Relaxed surfaces of GaZr6N4 (Cmcm)

Miller indices refer to the conventional cell with roughly a = 3.4 Å, b = 11.1 Å, c = 17.3 Å. A slab's termination, or an adsorbate's site, needn't be the most stable one. Unless it was free, the lattice is the bulk crystal's, which may come from another functional.

A (130) slab (8 Ga, 32 N and 48 Zr atoms), relaxed in RPBE:
88
Lattice="7.5002 0 0 0 17.2943 0 0 0 25.0512" pbc="T T F"
Ga 1.172 4.324 7.312
Zr 6.59 2.517 7.924
Zr 3.914 4.324 7.881
Zr 6.59 6.131 7.924
N 4.433 2.105 8.156
N 4.433 6.542 8.156
N 7.462 0.681 8.602
Zr 2.278 1.449 8.59
Zr 2.278 7.198 8.59
N 7.462 7.966 8.602
Zr 5.22 0.056 9.017
Zr 5.22 8.591 9.017
N 2.944 9.269 9.07
N 2.944 16.673 9.07
Zr 0.607 9.914 9.366
N 5.953 10.751 9.385
N 5.953 15.191 9.385
Zr 0.607 16.027 9.366
Ga 1.631 12.971 9.528
Zr 3.78 11.193 9.696
Zr 6.407 12.971 9.692
Zr 3.78 14.749 9.696
Ga 6.584 4.324 10.019
Zr 1.783 4.324 10.197
Zr 4.421 2.641 10.441
Zr 4.421 6.006 10.441
N 2.223 2.096 10.69
N 2.223 6.551 10.69
Zr 7.477 1.501 10.922
Zr 7.477 7.146 10.922
N 5.237 0.65 11.124
N 5.237 7.997 11.124
Zr 2.957 0.022 11.364
Zr 2.957 8.626 11.364
N 0.677 9.302 11.432
N 0.677 16.64 11.432
Zr 5.917 10.084 11.718
Zr 5.917 15.857 11.718
N 3.697 10.747 11.869
N 3.697 15.195 11.869
Zr 1.518 11.307 12.178
Zr 1.518 14.635 12.178
Zr 4.146 12.971 12.317
Ga 6.833 12.971 12.38
Ga 4.333 4.324 12.671
Zr 7.02 4.324 12.734
Zr 2.148 2.66 12.873
Zr 2.148 5.987 12.873
N 7.469 2.1 13.182
N 7.469 6.547 13.182
Zr 5.25 1.437 13.333
Zr 5.25 7.21 13.333
N 2.989 0.655 13.619
N 2.989 7.992 13.619
Zr 0.709 8.669 13.688
Zr 0.709 17.273 13.688
N 5.929 9.297 13.928
N 5.929 16.644 13.928
Zr 3.689 10.148 14.13
Zr 3.689 15.793 14.13
N 1.443 10.743 14.361
N 1.443 15.198 14.361
Zr 6.746 11.288 14.61
Zr 6.746 14.654 14.61
Zr 1.883 12.971 14.854
Ga 4.583 12.971 15.032
Zr 7.387 2.546 15.356
Zr 4.759 4.324 15.359
Zr 7.387 6.101 15.356
Ga 2.035 4.324 15.523
Zr 3.059 1.267 15.685
N 5.213 2.104 15.667
N 5.213 6.543 15.667
Zr 3.059 7.38 15.685
N 0.722 0.621 15.981
N 0.722 8.026 15.981
Zr 5.946 8.703 16.034
Zr 5.946 17.238 16.034
N 3.705 9.328 16.449
N 3.705 16.613 16.449
Zr 1.388 10.096 16.461
Zr 1.388 15.845 16.461
N 6.733 10.752 16.896
N 6.733 15.189 16.896
Zr 4.577 11.164 17.127
Zr 4.577 14.778 17.127
Zr 7.253 12.971 17.17
Ga 2.494 12.971 17.739

A (130) slab with O added as an adsorbate (8 Ga, 32 N, 1 O and 48 Zr atoms), relaxed in RPBE with the first 45 atoms held:
89
Lattice="7.5002 0 0 0 17.2943 0 0 0 25.0512" pbc="T T F"
Ga 1.172 4.324 6.062
Zr 3.914 4.324 6.631
Zr 6.59 2.517 6.674
Zr 6.59 6.131 6.674
N 4.433 2.105 6.906
N 4.433 6.542 6.906
Zr 2.278 1.449 7.34
Zr 2.278 7.198 7.34
N 7.462 0.681 7.352
N 7.462 7.966 7.352
Zr 5.22 0.056 7.767
Zr 5.22 8.591 7.767
N 2.944 9.269 7.82
N 2.944 16.673 7.82
Zr 0.607 9.914 8.116
N 5.953 10.751 8.135
N 5.953 15.191 8.135
Zr 0.607 16.027 8.116
Ga 1.631 12.971 8.278
Zr 3.78 11.193 8.446
Zr 6.407 12.971 8.442
Zr 3.78 14.749 8.446
Ga 6.584 4.324 8.769
Zr 1.783 4.324 8.947
Zr 4.421 2.641 9.191
Zr 4.421 6.006 9.191
N 2.223 2.096 9.44
N 2.223 6.551 9.44
Zr 7.477 1.501 9.672
Zr 7.477 7.146 9.672
N 5.237 0.65 9.874
N 5.237 7.997 9.874
Zr 2.957 0.022 10.114
Zr 2.957 8.626 10.114
N 0.677 9.302 10.182
N 0.677 16.64 10.182
Zr 5.917 10.084 10.468
Zr 5.917 15.857 10.468
N 3.697 10.747 10.619
N 3.697 15.195 10.619
Zr 1.518 11.307 10.928
Zr 1.518 14.635 10.928
Zr 4.146 12.971 11.067
Ga 6.833 12.971 11.13
Ga 4.333 4.324 11.421
Zr 7.021 4.324 11.492
Zr 2.15 2.655 11.63
Zr 2.15 5.993 11.63
N 7.469 2.096 11.939
N 7.469 6.551 11.939
Zr 5.252 1.425 12.087
Zr 5.252 7.222 12.087
N 2.983 0.649 12.376
N 2.983 7.998 12.376
Zr 0.698 8.681 12.448
Zr 0.698 17.261 12.448
N 5.927 9.31 12.685
N 5.927 16.631 12.685
Zr 3.687 10.146 12.882
Zr 3.687 15.795 12.882
N 1.428 10.755 13.111
N 1.428 15.187 13.111
Zr 6.722 11.316 13.374
Zr 6.722 14.625 13.374
Zr 1.862 12.971 13.552
Ga 4.544 12.97 13.74
Zr 7.385 2.531 14.114
Zr 4.754 4.324 14.112
Zr 7.385 6.116 14.114
Ga 2.026 4.324 14.262
Zr 3.061 1.247 14.45
N 5.214 2.099 14.423
N 5.214 6.548 14.423
Zr 3.061 7.401 14.45
N 0.719 0.606 14.727
N 0.719 8.041 14.727
Zr 5.924 8.73 14.793
Zr 5.924 17.211 14.793
N 3.708 9.348 15.221
Zr 1.428 10.121 15.212
Zr 1.428 15.82 15.212
N 3.708 16.593 15.22
N 6.74 10.749 15.586
N 6.741 15.192 15.586
Zr 4.591 11.269 15.927
Zr 4.592 14.672 15.927
Zr 7.198 12.97 16.025
Ga 2.361 12.971 16.355
O 5.436 12.971 17.052

A (130) slab with O added as an adsorbate (8 Ga, 32 N, 1 O and 48 Zr atoms), relaxed in RPBE with the first 45 atoms held:
89
Lattice="7.5002 0 0 0 17.2943 0 0 0 25.0512" pbc="T T F"
Ga 1.172 4.324 6.062
Zr 3.914 4.324 6.631
Zr 6.59 2.517 6.674
Zr 6.59 6.131 6.674
N 4.433 2.105 6.906
N 4.433 6.542 6.906
Zr 2.278 1.449 7.34
Zr 2.278 7.198 7.34
N 7.462 0.681 7.352
N 7.462 7.966 7.352
Zr 5.22 0.056 7.767
Zr 5.22 8.591 7.767
N 2.944 9.269 7.82
N 2.944 16.673 7.82
Zr 0.607 9.914 8.116
N 5.953 10.751 8.135
N 5.953 15.191 8.135
Zr 0.607 16.027 8.116
Ga 1.631 12.971 8.278
Zr 3.78 11.193 8.446
Zr 6.407 12.971 8.442
Zr 3.78 14.749 8.446
Ga 6.584 4.324 8.769
Zr 1.783 4.324 8.947
Zr 4.421 2.641 9.191
Zr 4.421 6.006 9.191
N 2.223 2.096 9.44
N 2.223 6.551 9.44
Zr 7.477 1.501 9.672
Zr 7.477 7.146 9.672
N 5.237 0.65 9.874
N 5.237 7.997 9.874
Zr 2.957 0.022 10.114
Zr 2.957 8.626 10.114
N 0.677 9.302 10.182
N 0.677 16.64 10.182
Zr 5.917 10.084 10.468
Zr 5.917 15.857 10.468
N 3.697 10.747 10.619
N 3.697 15.195 10.619
Zr 1.518 11.307 10.928
Zr 1.518 14.635 10.928
Zr 4.146 12.971 11.067
Ga 6.833 12.971 11.13
Ga 4.333 4.324 11.421
Zr 7.021 4.324 11.493
Zr 2.137 2.645 11.612
Zr 2.137 6.002 11.612
N 7.476 2.106 11.958
N 7.476 6.541 11.958
Zr 5.28 1.441 12.065
Zr 5.28 7.206 12.065
N 3.003 0.66 12.366
N 3.003 7.987 12.366
Zr 0.705 8.663 12.45
Zr 0.705 17.279 12.45
N 5.932 9.29 12.676
N 5.932 16.651 12.676
Zr 3.693 10.155 12.883
Zr 3.693 15.786 12.883
N 1.443 10.744 13.113
N 1.443 15.198 13.113
Zr 6.746 11.298 13.361
Zr 6.746 14.644 13.361
Zr 1.875 12.971 13.608
Ga 4.572 12.971 13.774
Ga 2.154 4.324 14.083
Zr 7.394 2.609 14.192
Zr 4.869 4.323 14.163
Zr 7.394 6.038 14.192
N 5.193 2.015 14.336
N 5.193 6.633 14.335
Zr 3.057 1.266 14.418
Zr 3.057 7.381 14.418
N 0.719 0.628 14.745
N 0.719 8.019 14.745
Zr 5.963 8.719 14.773
Zr 5.963 17.223 14.773
N 3.708 9.338 15.189
Zr 1.384 10.091 15.215
Zr 1.384 15.851 15.215
N 3.708 16.604 15.189
O 6.626 4.323 15.274
N 6.739 10.756 15.655
N 6.739 15.186 15.655
Zr 4.578 11.171 15.873
Zr 7.268 12.971 15.927
Zr 4.579 14.771 15.873
Ga 2.499 12.971 16.501
